Relaxed structures from a DFT study of interstitial Cl in amorphous In-Zn oxide (In:Zn = 1:5)

They can include metastable forms and reference structures, such as a clean host or a free molecule. Learned potentials proposed many of the starting structures, and made any amorphous part.

A periodic cell (ClIn12O78Zn60, charge -1), relaxed in r2SCAN:
151
Lattice="12.2896 0 0 0 12.2896 0 0 0 12.2896" pbc="T T T"
Zn 5.755 0.211 0.072
O 3.856 0.592 0.134
Zn 6.871 3.33 0.2
O 0.8 8.066 0.351
O 0.397 1.444 0.617
O 10.451 6.929 0.628
Zn 11.229 8.784 0.582
O 7.108 1.422 0.67
O 9.235 9.606 0.677
Zn 2.392 5.071 0.92
O 6.598 7.355 0.911
O 6.553 10.869 0.949
O 9.897 0.608 0.965
O 5.822 4.6 1.244
Zn 4.641 7.758 1.204
O 2.968 3.226 1.303
Zn 2.881 11.694 1.259
Zn 7.627 8.924 1.376
O 0.65 5.566 1.618
O 11.702 10.518 1.697
Zn 9.832 11.069 1.762
Zn 11.207 1.53 2.01
O 8.752 5.168 1.954
O 3.317 6.566 1.974
Zn 1.429 7.35 2.009
Zn 1.512 2.181 2.116
Zn 8.156 0.822 2.164
Zn 6.975 5.915 2.192
Zn 4.684 3.468 2.31
Zn 10.165 6.74 2.469
O 4.819 9.146 2.6
Zn 6.176 10.601 2.798
O 11.043 3.156 3.007
O 2.851 11.281 3.07
O 0.35 0.873 3.222
O 7.44 9.099 3.297
O 4.702 1.871 3.442
Zn 0.197 4.863 3.382
O 1.321 8.685 3.396
Zn 3.134 9.356 3.42
O 9.041 11.712 3.409
Zn 12.024 9.811 3.475
O 8.155 2.139 3.581
In 9.279 3.994 3.622
O 10.498 8.537 3.637
O 1.438 3.24 3.774
Zn 3.436 6.072 3.883
Zn 4.19 0.044 4.044
O 10.711 5.709 4.005
O 4.47 4.475 4.114
Zn 5.708 8.156 4.05
Zn 9.059 9.811 4.071
O 6.845 6.472 4.259
O 5.999 11.776 4.291
Zn 1.393 12.008 4.275
Zn 6.478 1.511 4.483
Zn 12.111 2.416 4.553
O 1.57 5.813 4.601
Zn 9.284 0.797 4.802
In 3.21 2.793 4.783
O 3.693 7.875 4.77
Zn 1.712 7.72 5.063
Zn 10.936 7.359 5.154
O 0.117 10.791 5.209
O 2.835 0.702 5.291
In 6.269 4.683 5.27
O 8.363 4.069 5.637
O 10.854 1.487 5.703
O 5.994 9.015 5.887
O 7.797 0.671 6.031
O 5.818 2.663 6.003
In 7.723 7.79 6.03
O 8.651 9.765 5.959
O 11.611 4.084 6.17
In 6.76 11.065 6.214
O 0.208 7.585 6.284
Zn 11.796 12.246 6.399
O 2.427 3.633 6.538
Zn 9.904 5.028 6.463
O 9.56 6.943 6.487
In 0.992 5.297 6.577
Zn 4.211 8.725 6.636
Zn 0.584 9.493 6.648
O 2.585 9.87 6.724
O 5.456 5.526 6.927
Zn 2.745 11.857 6.978
O 4.859 11.814 7.099
In 7.713 2.461 7.215
Zn 4.956 1.411 7.354
Zn 10.999 2.656 7.388
Zn 4.027 4.409 7.368
O 1.105 0.635 7.529
Cl 3.042 6.796 7.556
Zn 9.444 10.252 7.674
O 10.677 11.695 7.895
O 7.443 7.36 8.121
O 7.513 10.678 8.213
In 1.84 2.588 8.426
O 4.017 2.763 8.443
O 9.396 2.278 8.467
O 10.043 5.007 8.484
O 0.423 9.858 8.548
O 6.502 1.391 8.637
O 1.265 4.893 8.649
Zn 6.344 5.804 8.615
O 7.12 4.026 8.698
O 4.801 9.097 8.674
Zn 2.379 9.545 8.73
In 9.399 6.928 8.896
Zn 6.744 9.006 8.88
Zn 4.726 11.067 8.933
Zn 0.294 11.757 8.938
O 12.089 2.756 8.994
O 9.854 8.928 9.131
O 2.815 11.454 9.153
Zn 10.094 0.654 9.26
Zn 5.722 2.909 9.546
Zn 11.738 4.829 9.468
Zn 7.174 12.133 9.479
Zn 8.802 3.958 9.71
Zn 11.851 8.677 9.795
Zn 1.758 6.293 9.972
O 2.354 8.169 10.056
O 12.015 6.79 10.159
Zn 4.288 7.856 10.164
O 5.564 6.394 10.345
O 11.741 0.426 10.457
O 2.111 1.989 10.531
O 8.809 12.121 10.549
O 5.647 11.553 10.574
O 8.652 6.005 10.695
Zn 2.769 0.072 10.803
O 7.307 8.987 10.79
In 9.177 10.025 10.899
In 0.067 2.424 11.084
O 11.289 9.962 11.224
O 5.211 3.23 11.314
Zn 7.194 7.046 11.348
O 11.458 4.317 11.434
O 2.84 5.39 11.367
O 8.628 3.292 11.561
Zn 4.732 5.121 11.576
Zn 5.78 9.924 11.694
Zn 8.801 1.358 11.806
Zn 2.187 9.074 11.792
Zn 3.471 2.51 11.851
O 4.208 8.835 11.933
Zn 12.131 6.205 12.128
O 1.858 11.022 12.051
Zn 9.591 5.09 12.25
In 12.143 11.657 12.25

A periodic cell (ClIn12O78Zn60, charge -1), relaxed in HSE06:
151
Lattice="12.2896 0 0 0 12.2896 0 0 0 12.2896" pbc="T T T"
Zn 5.774 0.166 0.081
O 3.876 0.576 0.144
Zn 6.878 3.342 0.257
O 0.813 8.059 0.336
O 7.11 1.396 0.649
O 0.404 1.461 0.601
O 10.485 6.949 0.625
Zn 11.242 8.794 0.562
O 9.22 9.61 0.67
Zn 2.423 5.063 0.917
O 6.605 7.301 0.919
O 9.895 0.615 0.962
O 6.52 10.82 0.956
Zn 4.662 7.735 1.203
O 2.999 3.231 1.328
Zn 2.888 11.675 1.262
Zn 7.616 8.903 1.366
O 6.078 4.386 1.612
O 0.671 5.549 1.611
O 11.707 10.531 1.681
Zn 9.833 11.071 1.749
Zn 11.217 1.531 1.992
O 8.847 5.215 1.977
O 3.337 6.535 1.97
Zn 1.446 7.331 1.987
Zn 1.507 2.206 2.113
Zn 8.177 0.857 2.162
Zn 7.045 5.912 2.254
Zn 4.684 3.434 2.4
Zn 10.196 6.75 2.475
O 4.828 9.107 2.609
Zn 6.181 10.568 2.816
O 11.031 3.142 3.005
O 2.875 11.264 3.072
O 0.37 0.874 3.192
O 7.452 9.077 3.289
Zn 0.199 4.864 3.376
O 1.334 8.664 3.378
Zn 3.146 9.337 3.428
O 9.05 11.706 3.4
O 4.671 1.844 3.532
Zn 12.036 9.789 3.454
O 8.169 2.134 3.6
In 9.29 3.999 3.623
O 10.503 8.543 3.633
O 1.425 3.236 3.786
Zn 3.439 6.054 3.889
O 10.744 5.705 4.014
Zn 4.185 0.021 4.1
Zn 5.721 8.147 4.072
Zn 9.055 9.812 4.07
O 4.432 4.452 4.208
Zn 1.395 11.997 4.246
O 6.867 6.482 4.317
O 6.003 11.757 4.301
Zn 6.484 1.504 4.508
Zn 12.093 2.394 4.532
O 1.575 5.798 4.614
Zn 9.274 0.791 4.806
In 3.166 2.77 4.807
O 3.697 7.862 4.777
Zn 1.719 7.702 5.052
Zn 10.942 7.357 5.152
O 0.123 10.794 5.19
O 2.799 0.689 5.304
In 6.273 4.675 5.269
O 8.365 4.076 5.618
O 10.862 1.468 5.699
O 6.008 9.016 5.897
O 7.797 0.664 6.05
O 5.87 2.671 6.036
In 7.742 7.798 6.034
O 8.645 9.769 5.958
O 11.589 4.087 6.179
In 6.756 11.065 6.216
O 0.222 7.599 6.268
Zn 11.802 12.234 6.397
Zn 9.888 5.043 6.47
O 9.572 6.96 6.486
O 2.411 3.607 6.562
In 0.972 5.277 6.553
Zn 4.217 8.717 6.635
Zn 0.589 9.498 6.63
O 2.592 9.874 6.719
O 5.456 5.521 6.911
Zn 2.742 11.862 6.985
O 4.864 11.853 7.095
In 7.726 2.457 7.229
Zn 4.014 4.42 7.345
Zn 4.986 1.444 7.378
Zn 11.016 2.648 7.386
O 1.106 0.647 7.544
Cl 3.054 6.787 7.565
Zn 9.43 10.266 7.674
O 10.671 11.706 7.892
O 7.482 7.368 8.117
O 7.499 10.686 8.205
In 1.852 2.582 8.433
O 9.408 2.284 8.46
O 4.025 2.8 8.469
O 10.017 5.022 8.492
O 0.405 9.888 8.525
O 1.214 4.937 8.603
Zn 6.39 5.812 8.555
O 4.823 9.122 8.649
O 6.517 1.402 8.671
O 7.12 4.024 8.703
Zn 2.355 9.586 8.709
In 9.422 6.939 8.936
Zn 6.763 9.003 8.873
Zn 4.729 11.08 8.915
Zn 0.272 11.781 8.934
O 12.12 2.759 8.996
O 9.82 8.947 9.146
O 2.828 11.47 9.157
Zn 10.089 0.653 9.263
Zn 11.716 4.821 9.454
Zn 7.173 12.122 9.486
Zn 5.746 2.908 9.577
Zn 8.792 3.974 9.725
Zn 11.814 8.731 9.777
Zn 1.642 6.385 9.883
O 2.332 8.212 10.028
O 11.929 6.833 10.123
Zn 4.267 7.923 10.114
O 5.521 6.423 10.251
O 11.745 0.449 10.468
O 2.137 2.003 10.544
O 8.812 12.113 10.547
O 5.646 11.537 10.571
O 8.633 6.013 10.703
Zn 2.765 0.078 10.811
O 7.299 8.967 10.792
In 9.158 10.025 10.914
In 0.093 2.442 11.079
Zn 4.449 5.093 11.08
O 11.272 9.993 11.224
O 5.192 3.342 11.336
O 2.632 5.398 11.309
Zn 7.139 7.017 11.339
O 11.47 4.32 11.414
O 8.618 3.299 11.568
Zn 5.77 9.903 11.68
Zn 8.792 1.362 11.806
Zn 2.188 9.077 11.785
Zn 3.505 2.473 11.903
O 4.202 8.803 11.925
Zn 12.138 6.202 12.119
O 1.853 11.032 12.055
In 12.144 11.67 12.245
Zn 9.59 5.117 12.263

A periodic cell (In12O78Zn60), relaxed in r2SCAN:
150
Lattice="12.2896 0 0 0 12.2896 0 0 0 12.2896" pbc="T T T"
Zn 9.562 5.114 0.02
Zn 5.782 0.122 0.116
O 3.884 0.506 0.177
Zn 6.864 3.314 0.288
O 0.821 8.024 0.339
O 0.406 1.5 0.596
O 10.498 6.936 0.622
Zn 11.263 8.793 0.561
O 7.123 1.358 0.678
O 9.229 9.574 0.688
O 9.965 0.565 0.916
Zn 2.436 5.011 0.975
O 6.588 7.284 0.963
O 6.543 10.774 0.986
Zn 4.647 7.713 1.24
O 3.014 3.177 1.339
Zn 2.837 11.647 1.295
Zn 7.644 8.853 1.41
O 6.025 4.382 1.602
O 0.682 5.524 1.652
O 11.717 10.498 1.67
Zn 9.843 11.046 1.763
Zn 11.198 1.582 1.975
O 8.816 5.231 1.993
O 3.329 6.516 2.005
Zn 1.44 7.317 2.017
Zn 1.526 2.158 2.132
Zn 8.162 0.801 2.187
Zn 6.997 5.877 2.306
Zn 4.683 3.398 2.447
Zn 10.193 6.757 2.479
O 4.799 9.076 2.675
Zn 6.177 10.534 2.845
O 11.017 3.148 3.045
O 2.847 11.243 3.108
O 0.338 0.832 3.178
O 7.459 9.034 3.334
Zn 0.167 4.822 3.401
O 1.324 8.647 3.412
O 9.062 11.713 3.405
Zn 3.12 9.322 3.483
Zn 12.031 9.793 3.453
O 4.652 1.818 3.578
O 8.181 2.118 3.608
O 10.508 8.529 3.649
In 9.248 4.009 3.661
O 1.419 3.194 3.802
Zn 3.413 6.021 3.919
O 10.715 5.709 4.033
Zn 5.684 8.099 4.097
Zn 9.075 9.817 4.069
Zn 4.181 12.278 4.123
O 4.393 4.423 4.24
O 6.019 11.764 4.297
Zn 1.361 11.982 4.271
O 6.796 6.442 4.387
Zn 6.487 1.522 4.508
Zn 12.107 2.336 4.537
O 1.555 5.777 4.612
Zn 9.307 0.808 4.814
In 3.153 2.744 4.884
O 3.661 7.793 4.914
Zn 1.685 7.684 5.09
Zn 10.942 7.347 5.173
O 0.082 10.771 5.213
O 2.776 0.624 5.348
In 6.122 4.707 5.463
O 8.313 4.106 5.678
O 10.875 1.506 5.757
O 5.996 9.039 5.875
In 7.735 7.813 5.974
O 8.658 9.782 5.958
O 7.84 0.661 6.064
O 5.892 2.656 6.057
O 11.562 4.148 6.232
In 6.779 11.071 6.214
O 0.209 7.565 6.318
Zn 11.723 12.2 6.404
Zn 9.852 5.056 6.481
O 9.557 6.981 6.517
O 2.263 3.461 6.625
In 0.967 5.263 6.563
Zn 4.229 8.699 6.641
Zn 0.542 9.477 6.643
O 2.567 9.794 6.73
O 5.094 5.63 7.007
Zn 2.751 11.784 6.986
O 4.882 11.834 7.108
In 7.795 2.466 7.225
Zn 5.034 1.433 7.38
Zn 11.114 2.727 7.477
O 1.024 0.533 7.587
Zn 3.663 4.566 7.636
Zn 9.41 10.214 7.695
O 10.625 11.666 7.925
O 7.36 7.331 8.056
O 2.156 5.683 8.188
O 7.482 10.647 8.233
In 1.97 2.257 8.411
O 9.503 2.324 8.502
O 4.056 2.763 8.474
O 9.985 5.028 8.513
Zn 6.23 5.806 8.548
O 4.765 9.023 8.598
O 0.385 9.818 8.55
O 6.586 1.409 8.681
O 7.099 4.067 8.654
Zn 2.345 9.557 8.716
In 9.272 6.928 8.873
Zn 6.717 8.973 8.868
Zn 4.752 11.021 8.905
O 0.129 3.196 8.97
Zn 0.158 11.677 8.983
O 2.855 11.446 9.126
O 9.82 8.891 9.161
Zn 10.014 0.635 9.271
Zn 7.151 12.102 9.507
Zn 5.764 2.911 9.567
Zn 11.596 4.923 9.584
Zn 8.726 4.006 9.763
Zn 11.794 8.647 9.794
Zn 1.745 6.37 9.926
O 2.375 8.209 10.036
O 12.076 6.743 10.129
Zn 4.287 7.906 10.17
O 5.488 6.383 10.311
O 11.722 0.555 10.412
O 2.175 1.892 10.549
O 5.626 11.484 10.584
O 8.788 12.087 10.574
O 8.612 5.993 10.717
O 7.271 8.912 10.781
Zn 2.811 12.267 10.829
In 9.138 9.989 10.924
In 0.163 2.503 11.061
Zn 4.432 5.029 11.14
O 11.278 10.003 11.196
O 5.207 3.283 11.343
O 2.593 5.281 11.336
Zn 7.118 6.971 11.39
O 11.426 4.318 11.484
O 8.589 3.285 11.586
Zn 5.781 9.863 11.72
Zn 8.806 1.353 11.82
Zn 2.174 9.082 11.802
Zn 3.53 2.401 11.922
O 4.19 8.797 11.97
O 1.808 11.024 12.063
Zn 12.174 6.159 12.184
In 12.086 11.733 12.239
